Relaxed structures from a DFT study of atomic H adsorbed on hydroxylated monoclinic HfO2(-111), with 2.3 terminal OH and 2.3 bridging OH per nm²

They can include metastable forms and reference structures, such as a clean host or a free molecule. Learned potentials proposed many of the starting structures, and made any amorphous part.

A slab (H13Hf36O78, net moment 1 μB), relaxed in r2SCAN+rVV10 with the first 45 atoms held:
127
Lattice="11.8704 0 0 -4.9449 11.0328 0 0 0 28" pbc="T T F"
H 5.751 0.775 5.004
H 0.148 4.439 5
H 6.411 8.122 5.001
O 6.536 0.742 5.556
O 0.933 4.409 5.553
O 7.196 8.091 5.554
H 7.313 2.317 5.789
H 1.708 5.995 5.787
H -3.897 9.674 5.787
O 7.827 3.063 6.194
O 2.221 6.74 6.193
O -3.384 10.418 6.194
O 10.59 0.437 6.717
O 4.985 4.115 6.717
O -0.62 7.793 6.717
O 4.18 0.523 6.891
O -1.425 4.201 6.891
O 4.84 7.878 6.891
O 1.743 1.992 7.309
Hf 9.5 2.307 7.263
O 8.008 5.67 7.308
Hf 3.895 5.984 7.263
O 2.403 9.348 7.307
Hf -1.71 9.662 7.263
Hf 6.26 0.164 7.485
O 8.253 0.694 7.528
Hf 3.756 2.563 7.468
Hf 0.655 3.841 7.484
O 2.648 4.372 7.528
Hf -1.849 6.241 7.467
Hf 6.92 7.519 7.484
O -2.957 8.05 7.527
Hf 4.416 9.918 7.467
Hf 0.508 0.409 7.787
Hf 6.774 4.087 7.787
Hf 1.168 7.764 7.787
O 5.817 2.115 8.188
O 0.213 5.793 8.187
O 6.478 9.47 8.187
O -0.555 2.245 8.378
O 5.71 5.923 8.378
O 0.104 9.6 8.378
O 8.502 3.201 8.729
O 2.897 6.879 8.728
O -2.708 10.556 8.728
O 3.697 2.754 9.44
O -1.909 6.446 9.431
O 4.364 10.121 9.433
O 6.612 0.162 9.802
O 1.007 3.823 9.79
O 7.273 7.503 9.785
O 0.202 0.3 9.938
O 6.47 3.967 9.939
O 0.866 7.656 9.943
Hf 5.48 1.975 10.297
Hf -0.112 5.66 10.293
Hf 6.157 9.328 10.294
Hf -0.273 2.275 10.547
Hf 5.997 5.951 10.546
O 4.223 0.413 10.641
O -1.383 4.09 10.605
O 4.891 7.764 10.622
Hf 0.388 9.633 10.591
O 9.612 1.681 10.678
Hf 8.518 3.506 10.74
O 4.02 5.352 10.668
Hf 2.907 7.168 10.745
O -1.586 9.041 10.688
Hf -2.7 10.852 10.759
Hf 8.362 0.101 10.98
Hf 2.751 3.797 10.989
Hf -2.852 7.477 10.986
O 8.028 5.472 11.343
O 2.466 9.15 11.334
O 1.756 1.797 11.361
O 1.629 5.634 11.496
O -3.972 9.31 11.501
O 7.229 1.954 11.55
O -1.063 6.677 11.837
O 5.21 10.358 11.843
O 4.565 3.003 11.861
O -0.312 2.522 12.583
O 5.968 6.183 12.581
O 0.417 9.869 12.608
O 8.809 3.539 12.899
O 3.187 7.196 12.918
O -2.449 10.896 12.959
O 2.415 3.679 13.065
O -3.219 7.314 13.071
O 3.082 11.007 13.093
Hf 1.443 1.687 13.515
Hf 7.736 5.371 13.508
Hf 2.119 9.012 13.479
Hf 7.596 1.949 13.704
O -0.008 5.054 13.727
O 6.251 8.738 13.721
Hf 4.496 3.238 13.82
Hf 1.978 5.598 13.816
Hf -1.121 6.89 13.798
Hf -3.613 9.275 13.818
Hf 5.157 10.546 13.802
O 5.63 1.418 13.897
O 0.209 0.097 14.016
Hf -1.265 3.483 14.046
O 6.538 3.769 14.037
Hf 5.003 7.146 14.038
O 0.909 7.436 14.066
Hf -0.673 10.902 14.09
O -1.546 8.859 14.279
O 9.59 1.588 14.442
O 4.053 5.249 14.424
O 3.24 1.743 14.528
O -2.346 5.337 14.577
O 3.93 9.007 14.576
O 0.391 2.714 15.109
O 6.679 6.395 15.1
O 1.152 10.049 15.145
H 0.915 3.458 15.513
H 7.2 7.135 15.511
H 6.851 0.358 15.749
O 1.692 4.986 15.738
O 7.969 8.69 15.735
O 7.367 1.215 15.825
H 0.85 9.446 15.834
H 8.24 1.012 16.184
H 2.482 4.928 16.282
H -3.137 8.749 16.315

A slab (H13Hf36O78, net moment 1 μB), relaxed in r2SCAN+rVV10 with the first 45 atoms held:
127
Lattice="11.8704 0 0 -4.9449 11.0328 0 0 0 28" pbc="T T F"
H 5.751 0.775 5.004
H 0.148 4.439 5
H 6.411 8.122 5.001
O 6.536 0.742 5.556
O 0.933 4.409 5.553
O 7.196 8.091 5.554
H 7.313 2.317 5.789
H 1.708 5.995 5.787
H -3.897 9.674 5.787
O 7.827 3.063 6.194
O 2.221 6.74 6.193
O -3.384 10.418 6.194
O 10.59 0.437 6.717
O 4.985 4.115 6.717
O -0.62 7.793 6.717
O 4.18 0.523 6.891
O -1.425 4.201 6.891
O 4.84 7.878 6.891
O 1.743 1.992 7.309
Hf 9.5 2.307 7.263
O 8.008 5.67 7.308
Hf 3.895 5.984 7.263
O 2.403 9.348 7.307
Hf -1.71 9.662 7.263
Hf 6.26 0.164 7.485
O 8.253 0.694 7.528
Hf 3.756 2.563 7.468
Hf 0.655 3.841 7.484
O 2.648 4.372 7.528
Hf -1.849 6.241 7.467
Hf 6.92 7.519 7.484
O -2.957 8.05 7.527
Hf 4.416 9.918 7.467
Hf 0.508 0.409 7.787
Hf 6.774 4.087 7.787
Hf 1.168 7.764 7.787
O 5.817 2.115 8.188
O 0.213 5.793 8.187
O 6.478 9.47 8.187
O -0.555 2.245 8.378
O 5.71 5.923 8.378
O 0.104 9.6 8.378
O 8.502 3.201 8.729
O 2.897 6.879 8.728
O -2.708 10.556 8.728
O 3.694 2.748 9.435
O -1.911 6.439 9.434
O 4.359 10.125 9.432
O 6.603 0.145 9.793
O 1.012 3.813 9.784
O 7.275 7.504 9.79
O 0.208 0.297 9.938
O 6.475 3.983 9.937
O 0.865 7.654 9.939
Hf 5.491 1.971 10.295
Hf -0.106 5.644 10.281
Hf 6.145 9.335 10.293
Hf -0.268 2.268 10.545
Hf 5.994 5.956 10.544
O -1.375 4.084 10.616
O 4.884 7.77 10.617
Hf 0.388 9.623 10.59
O 4.23 0.406 10.664
O 9.624 1.681 10.672
O 4.02 5.365 10.671
Hf 2.899 7.183 10.75
O -1.597 9.026 10.668
Hf 8.513 3.492 10.751
Hf -2.692 10.839 10.759
Hf 8.349 0.121 10.983
Hf 2.76 3.8 10.976
Hf -2.853 7.471 10.986
O 1.78 1.774 11.373
O 8.041 5.475 11.367
O 2.439 9.165 11.354
O 7.232 1.956 11.5
O 1.63 5.635 11.489
O -3.984 9.31 11.515
O 4.569 3.026 11.834
O -1.051 6.661 11.828
O 5.2 10.363 11.84
O -0.281 2.509 12.575
O 5.992 6.224 12.579
O 0.319 9.768 12.622
O 8.814 3.516 12.918
O 3.192 7.193 12.915
O -2.413 10.827 12.991
O 2.43 3.684 13.052
O -3.136 7.362 13.103
O 3.074 11.031 13.084
Hf 1.47 1.672 13.516
Hf 7.746 5.365 13.505
Hf 2.074 9.03 13.513
O 0.008 5.016 13.706
O 6.241 8.757 13.733
O 5.618 1.469 13.811
Hf 7.601 1.943 13.827
Hf 4.508 3.266 13.79
Hf 2.004 5.591 13.805
Hf -1.067 6.774 13.777
Hf -3.68 9.298 13.814
Hf 5.113 10.569 13.797
O 0.208 0.091 14.009
Hf -1.258 3.424 14.04
O 6.529 3.813 13.998
Hf 4.987 7.154 14.028
O 0.906 7.394 14.052
Hf -0.599 10.964 14.096
O 9.675 1.558 14.414
O 4.064 5.272 14.426
O 3.26 1.765 14.509
O -1.503 8.801 14.539
O -2.324 5.304 14.572
O 3.921 9.011 14.565
O 0.425 2.693 15.099
O 6.697 6.413 15.096
O 1.142 10.095 15.062
H 0.945 3.449 15.493
H 7.233 7.119 15.518
H -1.627 8.88 15.499
H 1.637 10.796 15.543
O 1.697 4.957 15.717
O 7.364 1.407 15.766
O -3.766 8.791 15.78
H 8.164 1.375 16.297
H 2.465 4.921 16.292
H 7.535 9.202 16.433

A slab (H13Hf36O78, net moment 1 μB), relaxed in r2SCAN+rVV10 with the first 45 atoms held:
127
Lattice="11.8704 0 0 -4.9449 11.0328 0 0 0 28" pbc="T T F"
H 5.751 0.775 5.004
H 0.148 4.439 5
H 6.411 8.122 5.001
O 6.536 0.742 5.556
O 0.933 4.409 5.553
O 7.196 8.091 5.554
H 7.313 2.317 5.789
H 1.708 5.995 5.787
H -3.897 9.674 5.787
O 7.827 3.063 6.194
O 2.221 6.74 6.193
O -3.384 10.418 6.194
O 10.59 0.437 6.717
O 4.985 4.115 6.717
O -0.62 7.793 6.717
O 4.18 0.523 6.891
O -1.425 4.201 6.891
O 4.84 7.878 6.891
O 1.743 1.992 7.309
Hf 9.5 2.307 7.263
O 8.008 5.67 7.308
Hf 3.895 5.984 7.263
O 2.403 9.348 7.307
Hf -1.71 9.662 7.263
Hf 6.26 0.164 7.485
O 8.253 0.694 7.528
Hf 3.756 2.563 7.468
Hf 0.655 3.841 7.484
O 2.648 4.372 7.528
Hf -1.849 6.241 7.467
Hf 6.92 7.519 7.484
O -2.957 8.05 7.527
Hf 4.416 9.918 7.467
Hf 0.508 0.409 7.787
Hf 6.774 4.087 7.787
Hf 1.168 7.764 7.787
O 5.817 2.115 8.188
O 0.213 5.793 8.187
O 6.478 9.47 8.187
O -0.555 2.245 8.378
O 5.71 5.923 8.378
O 0.104 9.6 8.378
O 8.502 3.201 8.729
O 2.897 6.879 8.728
O -2.708 10.556 8.728
O 3.694 2.747 9.435
O -1.911 6.439 9.433
O 4.357 10.123 9.433
O 6.604 0.146 9.792
O 1.011 3.812 9.784
O 7.274 7.503 9.791
O 0.207 0.297 9.938
O 6.476 3.983 9.938
O 0.866 7.656 9.939
Hf 5.492 1.972 10.295
Hf -0.108 5.644 10.279
Hf 6.147 9.335 10.296
Hf -0.269 2.267 10.545
Hf 5.995 5.956 10.545
O -1.376 4.084 10.614
O 4.885 7.77 10.62
Hf 0.388 9.626 10.585
O 4.23 0.408 10.668
O 9.624 1.682 10.672
O 4.019 5.364 10.668
Hf 2.9 7.182 10.748
O -1.592 9.026 10.666
Hf 8.514 3.495 10.751
Hf -2.694 10.835 10.759
Hf 8.352 0.122 10.983
Hf 2.76 3.801 10.974
Hf -2.853 7.475 10.989
O 1.782 1.77 11.375
O 8.042 5.478 11.371
O 2.434 9.162 11.358
O 7.234 1.956 11.501
O 1.63 5.635 11.487
O -3.979 9.309 11.508
O 4.569 3.029 11.832
O -1.051 6.66 11.825
O 5.198 10.367 11.84
O -0.28 2.513 12.573
O 5.987 6.212 12.579
O 0.326 9.784 12.621
O 8.812 3.516 12.918
O 3.19 7.194 12.915
O 2.429 3.684 13.05
O -2.406 10.815 12.995
O -3.128 7.368 13.105
O 3.074 11.026 13.086
Hf 1.469 1.672 13.513
Hf 7.741 5.366 13.51
Hf 2.082 9.029 13.512
O 0.008 5.014 13.705
O 6.244 8.748 13.695
O 5.616 1.462 13.792
Hf 7.603 1.94 13.822
Hf 4.507 3.271 13.787
Hf 2.003 5.592 13.802
Hf -1.069 6.766 13.774
Hf -3.685 9.295 13.844
Hf 5.12 10.565 13.8
O 0.208 0.097 13.984
Hf -1.26 3.422 14.04
O 6.53 3.807 14.003
Hf 4.991 7.155 14.029
O 0.904 7.399 14.047
Hf -0.598 10.968 14.083
O 9.672 1.557 14.412
O 4.059 5.27 14.422
O 3.265 1.767 14.505
O -1.503 8.777 14.549
O -2.326 5.3 14.573
O 3.924 9.008 14.562
O 0.427 2.693 15.096
O 6.686 6.407 15.092
O 1.123 10.085 15.066
H 0.945 3.448 15.492
H 7.184 7.132 15.54
H -1.329 8.964 15.489
H 1.621 10.789 15.544
O 1.693 4.967 15.717
O 7.349 1.394 15.757
O 7.888 8.755 15.767
H 8.142 1.359 16.299
H 2.462 4.932 16.292
H -3.405 8.96 16.505

A slab (H13Hf36O78, net moment 1 μB), relaxed in r2SCAN+rVV10 with the first 45 atoms held:
127
Lattice="11.8704 0 0 -4.9449 11.0328 0 0 0 28" pbc="T T F"
H 5.751 0.775 5.004
H 0.148 4.439 5
H 6.411 8.122 5.001
O 6.536 0.742 5.556
O 0.933 4.409 5.553
O 7.196 8.091 5.554
H 7.313 2.317 5.789
H 1.708 5.995 5.787
H -3.897 9.674 5.787
O 7.827 3.063 6.194
O 2.221 6.74 6.193
O -3.384 10.418 6.194
O 10.59 0.437 6.717
O 4.985 4.115 6.717
O -0.62 7.793 6.717
O 4.18 0.523 6.891
O -1.425 4.201 6.891
O 4.84 7.878 6.891
O 1.743 1.992 7.309
Hf 9.5 2.307 7.263
O 8.008 5.67 7.308
Hf 3.895 5.984 7.263
O 2.403 9.348 7.307
Hf -1.71 9.662 7.263
Hf 6.26 0.164 7.485
O 8.253 0.694 7.528
Hf 3.756 2.563 7.468
Hf 0.655 3.841 7.484
O 2.648 4.372 7.528
Hf -1.849 6.241 7.467
Hf 6.92 7.519 7.484
O -2.957 8.05 7.527
Hf 4.416 9.918 7.467
Hf 0.508 0.409 7.787
Hf 6.774 4.087 7.787
Hf 1.168 7.764 7.787
O 5.817 2.115 8.188
O 0.213 5.793 8.187
O 6.478 9.47 8.187
O -0.555 2.245 8.378
O 5.71 5.923 8.378
O 0.104 9.6 8.378
O 8.502 3.201 8.729
O 2.897 6.879 8.728
O -2.708 10.556 8.728
O 3.697 2.766 9.437
O -1.905 6.443 9.434
O 4.359 10.123 9.434
O 6.612 0.148 9.791
O 1.011 3.825 9.79
O 7.273 7.504 9.785
O 0.205 0.299 9.938
O 6.471 3.977 9.939
O 0.867 7.654 9.939
Hf 5.485 1.981 10.305
Hf -0.111 5.654 10.297
Hf 6.151 9.332 10.296
Hf -0.266 2.277 10.547
Hf 5.997 5.955 10.546
Hf 0.393 9.631 10.547
O 4.224 0.411 10.623
O -1.378 4.091 10.616
O 4.883 7.769 10.613
O 9.626 1.681 10.676
Hf 8.514 3.498 10.748
O 4.021 5.359 10.68
O -1.586 9.037 10.674
Hf 2.907 7.171 10.752
Hf -2.701 10.849 10.752
Hf 8.362 0.117 10.984
Hf 2.761 3.793 10.997
Hf -2.849 7.475 10.983
O 1.767 1.793 11.361
O 8.037 5.474 11.352
O 2.433 9.148 11.357
O 7.242 1.953 11.504
O 1.633 5.626 11.509
O -3.976 9.305 11.502
O -1.053 6.685 11.848
O 4.545 3.003 11.856
O 5.209 10.36 11.85
O -0.286 2.53 12.581
O 5.991 6.231 12.573
O 0.378 9.873 12.578
O 8.814 3.528 12.915
O 3.197 7.203 12.924
O -2.414 10.872 12.919
O 2.423 3.654 13.097
O -3.178 7.34 13.081
O 3.081 11.013 13.087
Hf 1.466 1.677 13.514
Hf 7.74 5.367 13.503
Hf 2.131 9.032 13.511
O 5.595 1.38 13.708
O -0.01 5.068 13.744
O 6.253 8.75 13.749
Hf 7.59 1.936 13.774
Hf 4.491 3.206 13.843
Hf 1.986 5.602 13.81
Hf -1.11 6.89 13.811
Hf -3.623 9.28 13.808
Hf 5.15 10.567 13.815
O 6.51 3.781 13.943
O 0.236 0.095 14.009
Hf -1.259 3.469 14.04
Hf 5.007 7.144 14.038
O 0.904 7.448 14.013
Hf -0.603 10.822 14.03
O 9.637 1.57 14.415
O 4.06 5.249 14.406
O -1.547 8.922 14.407
O 3.255 1.64 14.571
O -2.342 5.343 14.573
O 3.92 9.02 14.576
O 0.414 2.71 15.102
O 6.686 6.386 15.096
O 1.076 10.072 15.102
H 0.931 3.458 15.504
H 7.201 7.133 15.502
H 1.575 10.816 15.514
O 7.223 1.455 15.739
O 1.702 5.004 15.734
O 7.966 8.686 15.733
H 5.494 2.652 15.978
H 2.489 4.959 16.284
H -3.117 8.649 16.283
H 7.953 1.505 16.363

A slab (H12Hf36O78), relaxed in r2SCAN+rVV10 with the first 45 atoms held:
126
Lattice="11.8704 0 0 -4.9449 11.0328 0 0 0 28" pbc="T T F"
H 5.751 0.775 5.004
H 0.148 4.439 5
H 6.411 8.122 5.001
O 6.536 0.742 5.556
O 0.933 4.409 5.553
O 7.196 8.091 5.554
H 7.313 2.317 5.789
H 1.708 5.995 5.787
H -3.897 9.674 5.787
O 7.827 3.063 6.194
O 2.221 6.74 6.193
O -3.384 10.418 6.194
O 10.59 0.437 6.717
O 4.985 4.115 6.717
O -0.62 7.793 6.717
O 4.18 0.523 6.891
O -1.425 4.201 6.891
O 4.84 7.878 6.891
O 1.743 1.992 7.309
Hf 9.5 2.307 7.263
O 8.008 5.67 7.308
Hf 3.895 5.984 7.263
O 2.403 9.348 7.307
Hf -1.71 9.662 7.263
Hf 6.26 0.164 7.485
O 8.253 0.694 7.528
Hf 3.756 2.563 7.468
Hf 0.655 3.841 7.484
O 2.648 4.372 7.528
Hf -1.849 6.241 7.467
Hf 6.92 7.519 7.484
O -2.957 8.05 7.527
Hf 4.416 9.918 7.467
Hf 0.508 0.409 7.787
Hf 6.774 4.087 7.787
Hf 1.168 7.764 7.787
O 5.817 2.115 8.188
O 0.213 5.793 8.187
O 6.478 9.47 8.187
O -0.555 2.245 8.378
O 5.71 5.923 8.378
O 0.104 9.6 8.378
O 8.502 3.201 8.729
O 2.897 6.879 8.728
O -2.708 10.556 8.728
O 3.699 2.768 9.437
O -1.909 6.439 9.434
O 4.359 10.111 9.433
O 6.614 0.162 9.788
O 1.006 3.823 9.791
O 7.272 7.501 9.786
O 0.205 0.298 9.939
O 6.471 3.973 9.939
O 0.861 7.651 9.938
Hf 5.482 1.981 10.296
Hf -0.112 5.656 10.296
Hf 6.157 9.327 10.294
Hf 5.992 5.952 10.548
Hf 0.395 9.631 10.543
O 4.223 0.416 10.61
Hf -0.27 2.271 10.552
O -1.379 4.089 10.62
O 4.887 7.768 10.63
O 9.616 1.681 10.675
Hf 8.519 3.505 10.743
O 4.016 5.36 10.676
O -1.584 9.035 10.677
Hf 2.902 7.182 10.765
Hf -2.696 10.85 10.76
Hf 8.362 0.099 10.977
Hf 2.753 3.799 10.99
Hf -2.85 7.472 10.986
O 1.766 1.795 11.361
O 8.031 5.473 11.355
O 2.423 9.155 11.352
O 7.235 1.957 11.531
O 1.629 5.628 11.506
O -3.972 9.302 11.502
O -1.06 6.681 11.846
O 5.217 10.364 11.839
O 4.555 3.014 11.853
O -0.3 2.504 12.589
O 5.975 6.188 12.583
O 0.369 9.899 12.562
O 8.804 3.531 12.906
O 3.19 7.197 12.934
O -2.419 10.88 12.932
O 2.42 3.653 13.086
O -3.192 7.329 13.082
O 3.095 11.017 13.069
Hf 1.477 1.67 13.519
Hf 7.73 5.365 13.519
Hf 2.082 9.068 13.573
O 5.603 1.414 13.749
Hf 7.589 1.941 13.709
O -0.018 5.054 13.734
O 6.247 8.742 13.717
Hf 4.486 3.211 13.82
Hf 1.98 5.602 13.806
Hf -1.119 6.882 13.811
Hf -3.621 9.283 13.8
Hf 5.152 10.555 13.801
O 0.227 0.094 14.022
Hf -1.26 3.463 14.044
Hf 4.993 7.147 14.031
O 0.888 7.431 14.005
O 6.527 3.758 14.053
Hf -0.557 10.797 14.072
O 9.595 1.582 14.445
O 4.054 5.24 14.415
O -1.564 8.905 14.398
O 3.268 1.67 14.584
O -2.349 5.333 14.578
O 3.927 9.031 14.582
O 1.078 10.091 15.045
O 0.409 2.707 15.105
O 6.677 6.398 15.097
H 6.729 0.169 15.54
H 0.924 3.457 15.507
H 7.188 7.153 15.495
O 7.26 1.093 15.714
O 1.687 5.011 15.732
O 7.945 8.696 15.727
H 8.074 0.903 16.191
H 2.471 4.974 16.286
H -3.143 8.65 16.282
